Relaxed structures: TiAl(101) on MgAl2O4(001) (spinel structure)

The metal film is strained to fit the substrate, and the learned potential PET-MAD placed it. DFT then relaxed the substrate's upper half and the film's two nearest planes, with the rest of the film rigid.

The interface (68 Al, 16 Mg, 64 O and 36 Ti atoms), relaxed in r2SCAN+rVV10:
184
Lattice="5.7061 5.7061 0 -11.4121 11.4121 0 0 0 26.6338" pbc="T T F"
O 0 2.95 5.5
O 0.004 5.427 5.535
O -5.706 8.656 5.5
O -0.007 8.838 5.535
O -5.702 11.133 5.535
O -0.004 11.315 5.502
O -5.713 14.544 5.535
O -5.71 17.021 5.502
Mg -1.418 1.421 5.718
Mg 1.419 1.432 5.716
O -2.769 3.023 5.719
O 2.767 3.025 5.738
O -2.94 5.535 5.719
O 2.936 5.534 5.738
Mg -7.124 7.127 5.718
Mg -4.287 7.138 5.716
O -8.475 8.73 5.719
O -2.939 8.731 5.738
O -8.646 11.241 5.719
O -2.77 11.241 5.738
Al -1.378 4.291 5.783
Al 1.39 4.299 5.802
Al -7.084 9.997 5.783
Al -4.316 10.005 5.802
Al -1.391 9.967 5.802
Al 1.378 9.973 5.784
Al -7.097 15.674 5.802
Al -4.329 15.679 5.784
Mg -0.001 7.133 6.464
Mg -5.707 12.839 6.464
O -4.114 4.265 7.608
O -1.593 4.294 7.608
O 1.6 4.295 7.634
O 4.105 4.264 7.634
O -9.82 9.971 7.608
O -7.299 10 7.608
O -4.106 10.001 7.634
O -1.601 9.97 7.634
Al -2.826 5.7 7.714
O -4.065 7.128 7.731
O 4.064 7.136 7.731
Al 2.826 8.565 7.715
Al -8.533 11.407 7.714
O -9.771 12.834 7.731
O -1.642 12.842 7.731
Al -2.88 14.271 7.715
Al 2.828 5.705 7.757
O -1.541 7.128 7.762
O 1.539 7.137 7.762
Al -2.83 8.56 7.757
Al -2.878 11.411 7.757
O -7.247 12.835 7.762
O -4.167 12.843 7.762
Al -8.536 14.266 7.757
Mg 0 4.28 8.686
Mg -5.706 9.986 8.686
Mg 0 9.986 8.686
Mg -5.706 15.692 8.686
Al -1.409 1.447 9.607
O -2.848 5.815 9.594
O 2.849 5.92 9.632
Al -4.29 7.119 9.608
Al -7.129 7.169 9.606
O -2.842 8.338 9.624
O 2.847 8.437 9.602
O -8.54 11.521 9.589
O -2.865 11.635 9.631
Al -9.994 12.816 9.606
Al -7.111 12.82 9.637
Al -4.279 12.864 9.641
O -8.547 14.058 9.621
O -2.858 14.161 9.593
O -5.678 5.886 9.736
Al -1.427 7.094 9.658
Al 1.401 7.145 9.65
O -0.004 0.163 9.752
O -0.028 2.691 9.777
O -0.048 5.839 9.834
O -5.749 8.416 9.76
O 0.011 8.383 9.807
O -5.726 11.567 9.817
O -5.671 14.102 9.8
Mg -2.825 4.273 10.817
Mg -8.534 9.993 10.835
O 1.315 1.453 11.517
O -7.009 7.111 11.539
O -4.417 7.202 11.54
O -6.975 12.908 11.541
Al -5.714 5.719 11.591
Mg 2.815 5.755 11.619
O 1.274 7.067 11.556
Al -5.703 8.568 11.632
Mg -2.866 8.636 11.604
O -1.245 9.978 11.633
Al -11.333 11.395 11.623
Mg -2.815 11.378 11.646
Mg -8.54 14.196 11.637
O -1.236 1.327 11.653
Al 0.012 2.817 11.668
Al -0.025 5.675 11.718
O -1.345 7.165 11.701
Al 0.042 8.571 11.67
O -4.472 10.008 11.699
Al -5.725 11.441 11.685
O -4.371 12.781 11.691
Al -5.646 14.239 11.678
O -4.539 15.659 11.747
O -1.177 4.229 11.871
O 1.369 4.21 11.923
O 1.249 10.079 11.94
O 4.303 4.35 11.957
O -6.958 9.919 12.128
Al -1.181 3.976 13.947
Ti -4.065 4.845 13.937
Ti -1.961 6.862 13.929
Ti 4.016 4.545 13.991
Ti -7.679 8.661 13.969
Ti -4.126 12.569 14.124
Ti -5.827 10.379 14.186
Al -6.795 13.289 14.249
Al -4.774 15.392 14.195
Ti -0.323 1.209 14.314
Ti 1.631 3.183 14.281
Al -4.933 7.692 14.294
Al 0.597 5.99 14.435
Al 2.562 7.906 14.36
Al -3.06 9.691 14.382
Al -1.21 11.602 14.369
Al -8.908 11.778 14.406
Ti -0.378 8.894 14.531
Al -2.258 5.085 16.35
Ti 2.52 6.015 16.39
Ti -5.103 6.014 16.544
Ti -3.233 7.92 16.511
Al -6.086 8.869 16.5
Ti -8.876 9.823 16.454
Al -4.218 10.835 16.518
Ti -6.998 11.719 16.524
Al -2.327 12.745 16.495
Ti -5.171 13.717 16.548
Al -7.966 14.591 16.474
Al -6.054 16.501 16.477
Ti -1.328 2.25 16.584
Ti 0.555 4.169 16.57
Al -0.445 7.04 16.58
Al 1.51 8.944 16.561
Al -9.943 12.776 16.576
Ti -1.367 9.891 16.659
Al 0.344 2.477 18.823
Ti -2.509 3.428 18.823
Al 2.246 4.379 18.823
Ti -0.607 5.33 18.823
Al -3.46 6.281 18.823
Al 4.148 6.281 18.823
Ti -6.313 7.232 18.823
Ti 1.295 7.232 18.823
Al -1.558 8.183 18.823
Ti -4.411 9.134 18.823
Al -7.264 10.085 18.823
Al 0.344 10.085 18.823
Ti -10.117 11.036 18.823
Ti -2.509 11.036 18.823
Al -5.362 11.987 18.823
Ti -8.215 12.938 18.823
Al -3.46 13.889 18.823
Ti -6.313 14.84 18.823
Ti 0.064 0.855 21.131
Ti 1.966 2.757 21.131
Al -0.887 3.708 21.131
Ti -3.74 4.659 21.131
Ti 3.868 4.659 21.131
Al 1.015 5.61 21.131
Ti -1.838 6.561 21.131
Al -4.691 7.512 21.131
Al 2.917 7.512 21.131
Ti -7.544 8.463 21.131
Ti 0.064 8.463 21.131
Al -2.789 9.414 21.131
Ti -5.642 10.365 21.131
Al -8.495 11.316 21.131
Al -0.887 11.316 21.131
Ti -3.74 12.267 21.131
Al -6.593 13.218 21.131
Al -4.691 15.12 21.131

The substrate's slab alone (32 Al, 16 Mg and 64 O atoms), relaxed in r2SCAN+rVV10:
112
Lattice="5.7061 5.7061 0 -11.4121 11.4121 0 0 0 26.6338" pbc="T T F"
O 0 2.95 5.5
O 0.004 5.427 5.536
O -5.706 8.656 5.5
O -0.007 8.838 5.535
O -5.702 11.133 5.536
O -0.004 11.315 5.502
O -5.713 14.544 5.535
O -5.71 17.021 5.502
Mg -1.418 1.421 5.718
Mg 1.419 1.432 5.716
O -2.769 3.023 5.719
O 2.767 3.025 5.738
O -2.94 5.535 5.719
O 2.936 5.534 5.738
Mg -7.124 7.127 5.718
Mg -4.287 7.138 5.716
O -8.475 8.73 5.719
O -2.939 8.731 5.738
O -8.646 11.241 5.719
O -2.77 11.241 5.738
Al -1.378 4.291 5.783
Al 1.39 4.299 5.802
Al -7.084 9.997 5.783
Al -4.316 10.005 5.802
Al -1.391 9.967 5.802
Al 1.378 9.973 5.784
Al -7.097 15.674 5.802
Al -4.329 15.679 5.784
Mg -0.001 7.133 6.464
Mg -5.707 12.839 6.464
O -4.114 4.265 7.608
O -1.593 4.294 7.608
O 1.6 4.295 7.634
O 4.105 4.264 7.634
O -9.82 9.971 7.608
O -7.299 10 7.608
O -4.106 10.001 7.634
O -1.601 9.97 7.634
Al -2.826 5.7 7.714
O -4.065 7.128 7.731
O 4.064 7.136 7.731
Al 2.826 8.565 7.715
Al -8.533 11.407 7.714
O -9.771 12.834 7.731
O -1.642 12.842 7.731
Al -2.88 14.271 7.715
Al 2.828 5.705 7.757
O -1.541 7.128 7.762
O 1.539 7.137 7.762
Al -2.83 8.56 7.757
Al -2.878 11.411 7.757
O -7.247 12.835 7.762
O -4.167 12.843 7.762
Al -8.536 14.266 7.757
Mg 0 4.28 8.686
Mg -5.706 9.986 8.686
Mg 0 9.986 8.686
Mg -5.706 15.692 8.686
Al -1.424 1.452 9.616
O -2.848 5.819 9.613
O 2.85 5.922 9.643
Al -4.28 7.108 9.617
Al -7.13 7.158 9.616
O -2.849 8.345 9.644
O 2.849 8.446 9.612
O -8.554 11.526 9.613
O -2.857 11.628 9.643
Al -9.986 12.814 9.617
O -8.555 14.051 9.644
O -2.857 14.152 9.612
O 0.015 0.173 9.741
O -0.015 2.679 9.74
O -5.691 5.879 9.741
Al -1.42 7.106 9.66
Al 1.422 7.16 9.658
O -5.721 8.385 9.74
Al -7.126 12.812 9.66
Al -4.284 12.866 9.658
O -0.014 5.872 9.767
O 0.015 8.394 9.767
O -5.72 11.578 9.767
O -5.691 14.1 9.767
Mg -2.852 4.28 10.908
Mg -8.559 9.986 10.908
O -1.254 1.345 11.636
O 1.255 1.511 11.635
Al -0.019 2.888 11.571
Al -0.008 5.656 11.59
O -6.96 7.051 11.636
O -4.451 7.217 11.635
Al -5.725 8.594 11.571
Al 0.015 8.608 11.591
Al -5.714 11.362 11.59
Al 0.02 11.376 11.572
Al -5.692 14.314 11.591
Al -5.686 17.082 11.572
Mg 2.849 2.861 11.658
Mg 2.861 5.698 11.657
O 1.258 7.046 11.654
O -1.254 7.22 11.655
Mg -2.857 8.567 11.658
Mg -2.846 11.404 11.657
O -4.449 12.752 11.654
O -6.96 12.926 11.655
O -1.147 4.276 11.838
O -6.853 9.982 11.838
O 1.148 9.991 11.84
O -4.558 15.697 11.84
O 1.33 4.278 11.869
O -4.377 9.984 11.869
O -1.328 9.99 11.871
O -7.034 15.696 11.871

The strained film alone (36 Al and 36 Ti atoms), relaxed in r2SCAN+rVV10:
72
Lattice="5.7061 5.7061 0 -11.4121 11.4121 0 0 0 26.6338" pbc="T T F"
Al -0.549 3.668 14.124
Al 1.353 5.57 14.124
Al -4.353 7.472 14.124
Al 3.255 7.472 14.124
Al -2.451 9.374 14.124
Al -8.157 11.276 14.124
Al -0.549 11.276 14.124
Al -6.255 13.178 14.124
Al -4.353 15.08 14.124
Ti 0.416 0.801 14.236
Ti 2.318 2.703 14.236
Ti -3.389 4.605 14.236
Ti 4.22 4.605 14.236
Ti -1.486 6.507 14.236
Ti -7.193 8.409 14.236
Ti 0.416 8.409 14.236
Ti -5.291 10.311 14.236
Ti -3.388 12.213 14.236
Ti -0.714 1.931 16.499
Ti 1.188 3.833 16.499
Al -1.671 4.789 16.463
Ti -4.518 5.735 16.499
Ti 3.09 5.735 16.499
Al 0.231 6.692 16.463
Ti -2.616 7.637 16.499
Al -5.475 8.594 16.463
Al 2.133 8.594 16.463
Ti -8.322 9.539 16.499
Ti -0.714 9.539 16.499
Al -3.573 10.496 16.463
Ti -6.42 11.441 16.499
Al -9.279 12.398 16.463
Al -1.671 12.398 16.463
Ti -4.518 13.343 16.499
Al -7.377 14.3 16.463
Al -5.475 16.202 16.463
Al 0.953 2.166 18.78
Ti -1.9 3.117 18.78
Al 2.855 4.068 18.78
Ti 0.002 5.019 18.78
Al -2.851 5.97 18.78
Al 4.757 5.97 18.78
Ti -5.704 6.921 18.78
Ti 1.904 6.921 18.78
Al -0.949 7.872 18.78
Ti -3.802 8.823 18.78
Al -6.655 9.774 18.78
Al 0.953 9.774 18.78
Ti -9.508 10.725 18.78
Ti -1.9 10.725 18.78
Al -4.753 11.676 18.78
Ti -7.606 12.627 18.78
Al -2.851 13.578 18.78
Ti -5.704 14.529 18.78
Al -0.278 3.397 21.088
Ti -3.131 4.348 21.088
Al 1.624 5.299 21.088
Ti -1.229 6.25 21.088
Al -4.082 7.201 21.088
Al 3.526 7.201 21.088
Ti -6.935 8.152 21.088
Ti 0.673 8.152 21.088
Al -2.18 9.103 21.088
Ti -5.033 10.054 21.088
Al -7.886 11.005 21.088
Al -0.278 11.005 21.088
Ti -10.739 11.956 21.088
Ti -3.131 11.956 21.088
Al -5.984 12.907 21.088
Ti -8.837 13.858 21.088
Al -4.082 14.809 21.088
Ti -6.935 15.76 21.088
